Relaxed structures: Im-3m Fe(110) on P63/mmc BN(0001)

8 cells of Fe(110) on 9 of BN(0001), with [1-11] along [11-20]; the film is strained by +4.9% and +0.9% in the plane and −3.2% along its normal. The learned potential PET-MAD placed the film on the substrate, for up to three pairs of terminations. DFT then relaxed up to 6 Å on each side of the interface, with the rest of the substrate held and the rest of the film rigid, and the same atoms of each slab alone.

The interface (B54Fe48N54), relaxed in r2SCAN+rVV10:
156
Lattice="2.5023 0 0 -1.2511 19.5034 0 0 0 43.2" pbc="T T F"
N 1.268 0.723 7.153
B 0.017 1.445 7.153
N 0.016 2.89 7.153
B 1.268 3.612 7.153
N 1.268 5.057 7.153
B 0.017 5.779 7.153
N 0.017 7.224 7.153
B 1.268 7.946 7.153
N 1.268 9.391 7.153
B 0.017 10.113 7.153
N 0.016 11.558 7.153
B 1.268 12.28 7.153
N 1.268 13.725 7.153
B 0.017 14.447 7.153
N 0.017 15.892 7.153
B 1.268 16.614 7.153
N 1.268 18.059 7.153
B 0.017 18.781 7.153
B 1.242 0.713 10.476
N -0.01 1.436 10.476
B -0.01 2.88 10.476
N 1.241 3.603 10.476
B 1.242 5.047 10.476
N -0.01 5.77 10.476
B -0.01 7.214 10.476
N 1.241 7.937 10.476
B 1.242 9.381 10.476
N -0.01 10.104 10.476
B -0.01 11.548 10.476
N 1.241 12.271 10.476
B 1.242 13.715 10.476
N -0.01 14.438 10.476
B -0.01 15.882 10.476
N 1.241 16.605 10.476
B 1.242 18.049 10.476
N -0.01 18.772 10.476
N 1.251 0.722 13.845
B 0 1.445 13.845
N 0 2.889 13.845
B 1.251 3.612 13.845
N 1.251 5.056 13.845
B 0 5.779 13.845
N 0 7.223 13.845
B 1.251 7.946 13.845
N 1.251 9.39 13.845
B 0 10.113 13.845
N 0 11.558 13.845
B 1.251 12.28 13.845
N 1.251 13.725 13.845
B 0 14.447 13.845
N 0 15.892 13.845
B 1.251 16.614 13.845
N 1.251 18.059 13.845
B 0 18.781 13.845
B 1.251 0.722 17.081
N 0 1.445 17.081
B 0 2.889 17.081
N 1.251 3.612 17.081
B 1.251 5.056 17.081
N 0 5.779 17.081
B 0 7.223 17.081
N 1.251 7.946 17.081
B 1.251 9.39 17.081
N 0 10.113 17.081
B 0 11.558 17.081
N 1.251 12.28 17.081
B 1.251 13.725 17.081
N 0 14.447 17.081
B 0 15.892 17.081
N 1.251 16.614 17.081
B 1.251 18.059 17.081
N 0 18.781 17.081
N -0.082 7.274 20.139
B 1.169 7.997 20.111
N 1.175 9.446 20.085
B -0.077 10.172 20.111
N -0.07 11.616 20.187
N 1.17 5.113 20.343
B -0.081 5.833 20.267
B 1.181 12.338 20.252
N 1.18 13.778 20.388
B -0.071 14.501 20.445
N -0.074 2.949 20.511
B 1.177 3.67 20.46
N -0.074 15.943 20.54
N 1.18 0.78 20.592
B -0.072 1.503 20.572
B 1.177 16.667 20.568
N 1.178 18.112 20.603
B -0.073 18.836 20.605
N 1.134 7.977 23.138
B 1.134 9.407 23.07
N -0.117 10.116 23.102
B -0.119 7.293 23.333
B -0.113 11.502 23.473
N -0.124 5.918 23.744
N 1.138 12.192 23.67
N 2.393 1.522 23.926
N 1.121 3.734 23.93
B 1.125 5.196 23.946
N -0.089 14.366 23.949
N -0.068 18.799 23.934
B 1.149 0.773 24.041
B -0.128 2.99 24.041
B 1.158 13.626 24.001
N 1.181 16.576 23.976
B -0.074 15.834 24.086
B 1.184 18.053 24.061
Fe -0.103 6.31 26.005
Fe 1.029 11.672 26.041
Fe 2.259 1.598 26.077
Fe 1.022 3.94 26.082
Fe -0.088 14.062 26.086
Fe 1.282 16.457 26.133
Fe 0.057 18.8 26.08
Fe 1.636 8.924 26.223
Fe 0.724 7.712 28.014
Fe 0.041 10.291 27.979
Fe 0.534 0.447 28.106
Fe -0.087 2.896 28.121
Fe 1.579 5.29 28.064
Fe -0.809 12.733 28.063
Fe 0.789 15.126 28.116
Fe -0.05 17.512 28.142
Fe -0.146 6.569 30.038
Fe 1.599 9.011 30.001
Fe 0.835 11.444 30.029
Fe 1.448 1.693 30.07
Fe 0.675 4.14 30.068
Fe 0.017 13.877 30.072
Fe -0.811 16.305 30.09
Fe 0.915 18.748 30.079
Fe 0.562 0.473 32.012
Fe 2.282 2.911 32.012
Fe 1.5 5.349 32.012
Fe 0.718 7.787 32.012
Fe -0.064 10.224 32.012
Fe 1.656 12.662 32.012
Fe 0.874 15.1 32.012
Fe 0.093 17.538 32.012
Fe 1.422 1.692 33.966
Fe 0.64 4.13 33.966
Fe -0.142 6.567 33.966
Fe 1.578 9.005 33.966
Fe 0.796 11.443 33.966
Fe 0.014 13.881 33.966
Fe -0.768 16.319 33.966
Fe 0.953 18.757 33.966
Fe 0.562 0.473 35.921
Fe 2.282 2.911 35.921
Fe 1.5 5.349 35.921
Fe 0.718 7.787 35.921
Fe -0.064 10.224 35.921
Fe 1.656 12.662 35.921
Fe 0.874 15.1 35.921
Fe 0.093 17.538 35.921

The strained slab of Im-3m Fe(110) alone (Fe48), relaxed in r2SCAN+rVV10:
48
Lattice="2.5023 0 0 -1.2511 19.5034 0 0 0 23.04" pbc="T T F"
Fe 1.313 1.773 6.678
Fe 0.531 4.211 6.678
Fe -0.251 6.649 6.678
Fe 1.469 9.087 6.678
Fe 0.687 11.525 6.678
Fe -0.095 13.963 6.678
Fe -0.877 16.401 6.678
Fe 0.843 18.839 6.678
Fe 0.452 0.554 8.585
Fe 2.173 2.992 8.585
Fe 1.391 5.43 8.585
Fe 0.609 7.868 8.585
Fe -0.173 10.306 8.585
Fe 1.547 12.744 8.585
Fe 0.765 15.182 8.585
Fe -0.017 17.62 8.585
Fe 1.313 1.773 10.554
Fe 0.531 4.211 10.554
Fe -0.251 6.649 10.554
Fe 1.469 9.087 10.554
Fe 0.687 11.525 10.554
Fe -0.095 13.963 10.554
Fe -0.877 16.401 10.554
Fe 0.843 18.838 10.554
Fe 0.453 0.554 12.497
Fe 2.173 2.992 12.497
Fe 1.391 5.43 12.497
Fe 0.609 7.868 12.497
Fe -0.173 10.306 12.497
Fe 1.547 12.744 12.497
Fe 0.765 15.182 12.497
Fe -0.017 17.619 12.497
Fe 1.313 1.773 14.451
Fe 0.531 4.211 14.451
Fe -0.251 6.649 14.451
Fe 1.469 9.087 14.451
Fe 0.687 11.525 14.451
Fe -0.095 13.963 14.451
Fe -0.877 16.401 14.451
Fe 0.844 18.838 14.451
Fe 0.453 0.554 16.406
Fe 2.173 2.992 16.406
Fe 1.391 5.43 16.406
Fe 0.609 7.868 16.406
Fe -0.173 10.306 16.406
Fe 1.547 12.744 16.406
Fe 0.765 15.182 16.406
Fe -0.017 17.619 16.406
